Relaxed point defects in SrPtZn (P63/mmc)

Each is one defect in a periodic cell, named by the atoms that it adds and removes. Nearby atoms may have rearranged, and its site needn't be the most stable one. Unless it was free, the lattice is the bulk crystal's, which may come from another functional.

One Sr vacancy (Pt16Sr15Zn16), relaxed in r2SCAN:
47
Lattice="-6.5399 -3.7758 -8.5652 2.18 11.3274 0 4.3599 22.6547 -17.1304" pbc="T T T"
Pt 0.009 25.242 -23.576
Zn 0.003 27.802 -23.624
Sr -2.161 18.89 -21.395
Sr 0.011 22.635 -21.413
Zn -2.23 13.856 -19.284
Pt -2.16 16.369 -19.256
Zn 0.029 17.635 -19.256
Pt 2.113 23.946 -19.347
Pt 0.054 20.169 -19.234
Zn 2.283 21.456 -19.181
Sr 0.027 22.666 -17.133
Sr 2.193 26.407 -17.13
Sr 4.383 30.224 -17.133
Zn 2.28 23.86 -15.059
Pt -2.115 13.817 -15.01
Zn -2.207 16.343 -15.005
Pt -0.016 17.607 -15.005
Zn -0.032 20.119 -14.998
Zn 4.376 27.738 -14.977
Pt 2.131 21.368 -14.929
Pt 4.365 25.246 -14.914
Sr -2.16 11.293 -12.848
Sr 0 15.103 -12.848
Sr 2.16 18.914 -12.848
Pt -4.365 4.96 -10.782
Pt -2.131 8.838 -10.767
Zn -4.376 2.468 -10.718
Zn 0.032 10.087 -10.697
Pt 0.016 12.6 -10.691
Zn 2.207 13.863 -10.691
Pt 2.115 16.389 -10.685
Zn -2.28 6.347 -10.636
Sr -4.383 -0.017 -8.562
Sr -2.193 3.799 -8.565
Sr -0.027 7.541 -8.562
Sr 2.18 11.327 -8.565
Zn -2.283 8.75 -6.515
Pt -0.054 10.038 -6.462
Zn -0.029 12.572 -6.44
Pt 2.16 13.838 -6.44
Zn 2.23 16.351 -6.412
Pt -2.113 6.261 -6.349
Sr -2.18 3.776 -4.283
Sr -0.011 7.571 -4.283
Sr 2.161 11.316 -4.3
Zn -0.003 2.404 -2.071
Pt -0.009 4.964 -2.12

One Pt vacancy (Pt15Sr16Zn16), relaxed in r2SCAN:
47
Lattice="-6.5399 -3.7758 -8.5652 2.18 11.3274 0 4.3599 22.6547 -17.1304" pbc="T T T"
Pt 0.007 25.121 -23.554
Zn 0.005 27.629 -23.554
Sr -2.186 18.801 -21.41
Sr 0.052 22.685 -21.405
Zn -2.184 13.844 -19.276
Pt -2.176 16.364 -19.272
Zn 0.009 17.625 -19.272
Pt -0.011 20.141 -19.303
Zn 2.178 21.393 -19.276
Pt 2.175 23.91 -19.248
Sr -2.198 11.317 -17.146
Sr -0.07 15.137 -17.133
Sr 4.359 30.198 -17.135
Pt -2.175 13.885 -14.989
Zn -2.23 16.396 -14.989
Pt -0.022 17.601 -14.989
Zn 0.018 20.13 -14.989
Pt 2.217 21.38 -14.989
Zn 2.081 23.856 -14.989
Zn 4.348 27.757 -14.989
Sr -2.198 11.317 -12.832
Sr -0.07 15.137 -12.845
Sr 2.179 18.87 -12.843
Zn 2.173 13.841 -10.79
Zn -4.364 2.517 -10.702
Pt -4.356 5.036 -10.706
Zn -2.171 6.298 -10.706
Pt -2.191 8.814 -10.675
Zn -0.002 10.065 -10.702
Pt -0.005 12.583 -10.73
Pt 2.178 16.351 -10.738
Sr -4.366 7.474 -8.568
Sr -0.008 7.555 -8.57
Sr -2.128 11.357 -8.573
Sr 2.185 11.351 -8.572
Sr 0.023 15.095 -8.572
Pt -2.207 6.283 -6.424
Zn -2.127 8.766 -6.424
Pt -0.041 10.101 -6.424
Zn 0.032 12.605 -6.424
Pt 2.216 13.865 -6.424
Zn 2.183 16.381 -6.424
Sr -2.157 3.768 -4.276
Sr -0.008 7.555 -4.278
Sr 2.185 11.351 -4.276
Zn -0.007 2.513 -2.058
Pt -0.002 5.023 -2.11

One Zn vacancy (Pt16Sr16Zn15), relaxed in r2SCAN:
47
Lattice="-6.5399 -3.7758 -8.5652 2.18 11.3274 0 4.3599 22.6547 -17.1304" pbc="T T T"
Zn 0.005 27.692 -23.554
Pt 0.003 25.175 -23.547
Sr 2.178 26.437 -21.413
Sr -0.059 22.621 -21.342
Zn -2.15 13.872 -19.272
Pt -2.177 16.384 -19.272
Zn 0.006 17.603 -19.272
Pt 0.1 20.093 -19.272
Zn 2.219 21.408 -19.272
Pt 2.178 23.912 -19.272
Sr -2.239 11.293 -17.202
Sr -0.002 15.11 -17.13
Sr 2.174 18.886 -17.149
Pt -2.177 13.848 -14.996
Zn -2.175 16.365 -14.989
Pt 0.005 17.623 -14.989
Zn 0 20.14 -15.001
Pt 2.185 21.397 -14.996
Zn 2.165 23.905 -15.006
Pt 4.356 25.17 -14.981
Zn 4.362 27.688 -14.977
Sr -4.355 7.547 -12.848
Sr -2.173 11.331 -12.835
Sr 0.064 15.061 -12.782
Sr 2.183 18.87 -12.829
Sr 4.356 22.732 -12.782
Zn -4.389 2.528 -10.706
Pt -4.339 5.026 -10.706
Zn -2.192 6.307 -10.706
Pt -2.196 8.814 -10.706
Zn -0.005 10.038 -10.706
Pt -0.105 12.525 -10.706
Pt 2.191 16.471 -10.706
Sr -4.355 7.547 -8.565
Sr -2.173 11.331 -8.578
Sr 2.176 11.404 -8.631
Sr 0.064 15.061 -8.631
Sr 2.183 18.87 -8.584
Pt -2.175 6.296 -6.424
Zn -2.18 8.812 -6.412
Pt 0.005 10.07 -6.417
Zn -0.014 12.578 -6.407
Pt 2.176 13.842 -6.432
Zn 2.182 16.36 -6.436
Sr -0.006 7.558 -4.264
Zn -0.003 2.515 -2.141
Pt -0.005 5.018 -2.141
